Relaxed surfaces of ZnSe2O5 (Pbcn)

Miller indices refer to the conventional cell with roughly a = 6.8 Å, b = 10.4 Å, c = 6.0 Å. A slab's termination, or an adsorbate's site, needn't be the most stable one. Unless it was free, the lattice is the bulk crystal's, which may come from another functional.

A (001) slab (40 O, 16 Se and 8 Zn atoms), relaxed in r2SCAN+rVV10:
64
Lattice="6.766 0 0 0 10.3901 0 0 0 25.6265" pbc="T T F"
Se 1.191 3.72 7.021
Se 2.192 8.915 7.021
O 2.605 4.523 7.358
O 0.778 9.718 7.358
O 1.345 2.219 7.742
O 2.038 7.414 7.742
O 6.733 4.519 8.127
O 3.416 9.714 8.127
Zn 6.732 0.719 8.465
Zn 3.417 5.914 8.465
O 5.402 2.197 8.678
O 4.747 7.392 8.678
Se 5.936 3.561 9.493
Se 4.213 8.756 9.493
O 4.563 4.548 9.551
O 5.586 9.743 9.551
Se 2.519 1.601 9.998
Se 0.864 6.796 9.998
O 1.036 0.774 10.181
O 2.347 5.969 10.181
O 2.151 3.066 10.702
O 1.232 8.261 10.702
Zn 3.473 4.561 11.329
Zn 6.676 9.756 11.329
O 3.379 0.727 11.36
O 0.004 5.922 11.36
O 4.77 3.011 11.868
O 5.379 8.206 11.868
O 5.704 0.69 12.57
O 4.445 5.885 12.57
Se 4.296 1.629 12.674
Se 5.853 6.824 12.674
Se 0.913 3.566 12.952
Se 2.47 8.761 12.952
O 2.321 4.505 13.056
O 1.062 9.7 13.056
O 1.387 2.184 13.759
O 1.996 7.379 13.759
Zn 0.09 0.634 14.298
O 6.762 4.468 14.266
Zn 3.293 5.829 14.298
O 3.387 9.663 14.266
O 5.534 2.129 14.925
O 4.615 7.324 14.925
O 4.419 4.421 15.446
O 5.73 9.616 15.446
Se 5.902 3.594 15.629
Se 4.247 8.789 15.629
O 1.18 0.647 16.076
Se 2.553 1.634 16.133
O 2.203 5.842 16.076
Se 0.83 6.829 16.133
O 2.019 2.998 16.949
O 1.364 8.193 16.949
Zn 3.349 4.476 17.162
Zn 0.034 9.671 17.162
O 3.35 0.676 17.499
O 0.033 5.871 17.499
O 4.728 2.976 17.885
O 5.421 8.171 17.885
O 5.988 0.672 18.269
O 4.161 5.867 18.269
Se 4.574 1.475 18.606
Se 5.575 6.671 18.606

A (110) slab (40 O, 16 Se and 8 Zn atoms), relaxed in r2SCAN+rVV10:
64
Lattice="6.0015 0 0 0 12.3989 0 0 0 25.1308" pbc="T T F"
O 1.603 1.398 6.844
O 1.398 7.597 6.844
O 0.987 4.99 6.884
O 2.014 11.19 6.884
Zn 1.545 3.256 7.524
Zn 1.456 9.455 7.524
Se 2.513 0.206 7.62
Se 0.487 6.406 7.62
O 3.326 3.682 8.237
O 5.677 9.882 8.237
O 1.668 0.127 9.233
O 1.333 6.326 9.233
O 0.768 2.699 9.287
O 2.233 8.899 9.287
Se 0.147 1.167 9.564
Se 2.853 7.367 9.564
Se 3.307 3.691 9.909
Se 5.696 9.891 9.909
O 4.683 4.894 10.049
O 4.319 11.094 10.049
O 4.011 2.211 10.266
O 4.992 8.41 10.266
O 0.26 1.031 11.242
O 2.741 7.231 11.242
Se 5.963 4.692 11.331
Se 3.04 10.892 11.331
O 5.752 6.196 12.107
O 3.25 12.396 12.107
Zn 4.503 1.657 12.206
Zn 4.499 7.857 12.206
O 5.199 3.665 12.396
O 3.803 9.864 12.396
O 2.198 4.905 12.735
O 0.803 11.104 12.735
Zn 1.499 0.713 12.925
Zn 1.502 6.912 12.925
O 2.751 2.373 13.023
O 0.25 8.573 13.023
Se 2.962 3.877 13.8
Se 0.039 10.076 13.8
O 5.741 1.339 13.889
O 3.261 7.538 13.889
O 1.991 0.159 14.864
O 1.01 6.358 14.864
O 1.683 3.675 15.082
O 1.318 9.874 15.082
Se 0.306 4.878 15.222
Se 2.695 11.077 15.222
Se 5.854 1.203 15.567
Se 3.148 7.402 15.567
O 3.769 5.87 15.844
O 5.233 12.069 15.844
O 4.334 2.243 15.898
O 4.668 8.443 15.898
O 0.325 4.887 16.894
O 2.676 11.087 16.894
Se 3.488 2.163 17.511
Se 5.514 8.363 17.511
Zn 4.546 5.313 17.607
Zn 4.456 11.513 17.607
O 3.988 3.579 18.247
O 5.015 9.779 18.247
O 4.399 0.972 18.287
O 4.604 7.171 18.287

A (111) slab (60 O, 24 Se and 12 Zn atoms), relaxed in r2SCAN+rVV10:
96
Lattice="9.0442 0 0 3.9824 11.3187 0 0 0 28.2083" pbc="T T F"
O 10.353 10.419 7.792
Se 11.919 10.937 8.03
O 10 5.72 8.617
O 8.938 8.078 8.675
Se 10.437 7.32 8.791
O 3.55 4.375 8.871
O 3.243 0.02 8.968
O 7.813 1.002 8.972
Zn 8.72 9.969 9.005
Se 7.667 4.938 9.216
O 3.57 9.738 9.221
O 6.096 4.046 9.36
Zn 1.711 3.974 9.518
O 4.945 6.515 9.557
O 8.703 3.7 9.802
O 1.605 1.949 9.893
Se 4.61 4.934 10.032
Se 5.671 1.324 10.081
Se 2.662 0.709 10.4
O 7.561 5.983 10.519
O 9.604 10.986 10.46
O 10.768 7.435 10.588
Zn 8.669 1.872 10.755
Zn 6.088 7.571 10.818
O 4.048 1.798 10.85
O 7.505 8.963 11.001
Se 12.327 9.89 11.045
O 6.645 1.863 11.329
O 2.131 4.837 11.265
O 4.093 11.312 11.358
O 4.454 8.734 11.477
Se 10.326 6.142 11.856
Se 8.635 9.37 12.201
O 5.693 6.698 12.619
O 8.628 2.485 12.802
O 6.049 4.142 12.87
O 11.405 6.717 13.023
O 7.866 10.6 13.016
Se 6.889 5.56 13.056
O 2.114 2.34 13.235
Se 3.673 3.292 13.308
Zn 4.084 7.889 13.326
O 8.388 7.932 13.334
Zn 6.659 2.21 13.396
O 11.774 9.482 13.557
O 9.731 4.619 13.855
O 4.65 2.059 13.956
Se 9.645 2.959 14.073
Se 5.54 10.774 14.136
O 6.553 0.355 14.252
O 5.454 9.114 14.353
O 3.411 4.25 14.651
Zn 4.544 0.204 14.812
Zn 2.058 5.844 14.882
O 6.797 5.801 14.874
Se 11.512 10.44 14.901
O 0.044 0.074 14.973
O 7.32 3.133 15.192
O 3.78 7.015 15.186
Se 8.296 8.172 15.152
O 9.136 9.59 15.338
O 6.557 11.248 15.406
O 9.493 7.035 15.589
Se 6.55 4.362 16.008
Se 4.859 7.59 16.352
O 10.731 4.998 16.732
O 4.557 0.551 16.879
O 2.048 2.421 16.851
O 4.01 8.895 16.943
Se 2.858 3.843 17.164
O 7.68 4.77 17.208
O 7.155 0.616 17.358
Zn 9.097 6.162 17.391
Zn 2.534 0.542 17.453
O 4.418 6.298 17.621
O 5.582 2.746 17.749
O 7.625 7.75 17.69
Se 8.54 1.705 17.808
Se 5.532 1.09 18.127
Se 10.575 8.798 18.176
O 0.554 0.465 18.316
O 6.482 10.032 18.406
O 10.24 7.217 18.651
Zn 4.43 9.759 18.69
O 9.089 9.687 18.848
O 2.571 3.994 18.987
Se 7.518 8.794 18.992
O 3.39 1.412 19.236
O 7.96 2.394 19.24
Zn 6.466 3.763 19.203
O 11.635 9.357 19.338
Se 4.748 6.412 19.417
O 6.248 5.655 19.533
O 5.186 8.012 19.592
Se 3.266 2.796 20.178
O 4.832 3.313 20.416

A (101) slab (60 O, 24 Se and 12 Zn atoms), relaxed in r2SCAN+rVV10:
96
Lattice="9.0442 0 0 0 10.3901 0 0 0 30.0847" pbc="T T F"
O 7.092 0.716 7.836
Se 8.49 1.542 7.878
O 8.035 3.118 8.344
O 3.075 2.171 8.653
O 1.592 4.352 8.91
Se 5.745 3.731 9.035
Zn 4.34 0.919 9.414
O 4.929 9.523 9.379
O 0.222 0.964 9.493
O 4.152 4.501 9.516
Se 2.68 3.417 9.749
Zn 8.815 4.404 9.736
Se 6.427 8.939 9.881
O 5.648 2.317 9.952
O 6.736 4.691 10.005
O 6.008 7.387 10.28
Se 8.505 1.536 11.017
O 8.674 6.014 10.991
O 0.94 8.303 10.988
O 0.163 3.049 11.133
Se 3.684 6.85 11.194
O 3.565 0.785 11.382
O 6.627 9.708 11.555
Zn 6.683 5.891 11.666
O 2.15 5.979 11.705
Zn 2.108 9.785 11.786
O 0.51 0.628 12.001
Se 0.639 6.978 11.962
O 3.538 8.295 12.04
O 4.685 5.964 12.24
Se 4.75 1.612 12.332
O 3.995 3.063 12.603
O 7.259 7.432 12.915
Se 6.378 8.82 13.167
O 6.584 4.527 13.272
O 7.706 2.158 13.513
Se 1.618 3.609 13.524
O 1.726 9.647 13.786
O 4.456 0.728 13.886
O 0.077 4.494 13.925
Zn 4.6 4.652 13.871
Zn 0.089 0.659 13.986
O 7.471 9.757 14.069
Se 7.552 3.603 14.325
O 1.434 2.199 14.412
O 2.634 4.513 14.546
Se 2.896 8.728 14.598
O 2.053 7.334 14.912
O 5.168 3.056 15.172
Se 4.324 1.663 15.487
O 4.586 5.877 15.538
O 5.786 8.191 15.672
Se 8.713 6.787 15.759
O 8.793 0.633 16.016
Zn 7.131 9.731 16.099
Zn 2.62 5.738 16.214
O 7.144 5.896 16.159
O 2.764 9.662 16.199
O 5.494 0.743 16.298
Se 5.602 6.781 16.56
O 8.559 8.233 16.572
O 0.636 5.863 16.813
Se 0.843 1.57 16.918
O 9.006 2.958 17.17
O 3.226 7.327 17.481
O 2.535 4.426 17.845
Se 2.471 8.778 17.753
O 3.682 2.095 18.044
Se 6.582 3.413 18.123
O 6.71 9.762 18.084
Zn 5.112 0.605 18.299
O 5.071 4.411 18.38
Zn 0.537 4.499 18.419
O 0.594 0.682 18.53
O 3.655 9.605 18.703
Se 3.536 3.54 18.891
O 7.058 7.341 18.952
O 6.28 2.087 19.097
O 7.591 4.376 19.094
Se 7.76 8.855 19.068
O 1.212 3.003 19.805
O 0.485 5.699 20.079
O 1.572 8.073 20.133
Se 0.793 1.452 20.203
Zn 7.449 5.986 20.349
Se 4.54 6.973 20.336
O 3.069 5.889 20.569
O 6.998 9.427 20.592
O 2.291 0.867 20.706
Zn 2.881 9.471 20.671
Se 1.476 6.659 21.05
O 5.628 6.038 21.175
O 4.145 8.219 21.431
O 8.23 7.272 21.741
Se 7.775 8.848 22.207
O 0.128 9.674 22.248
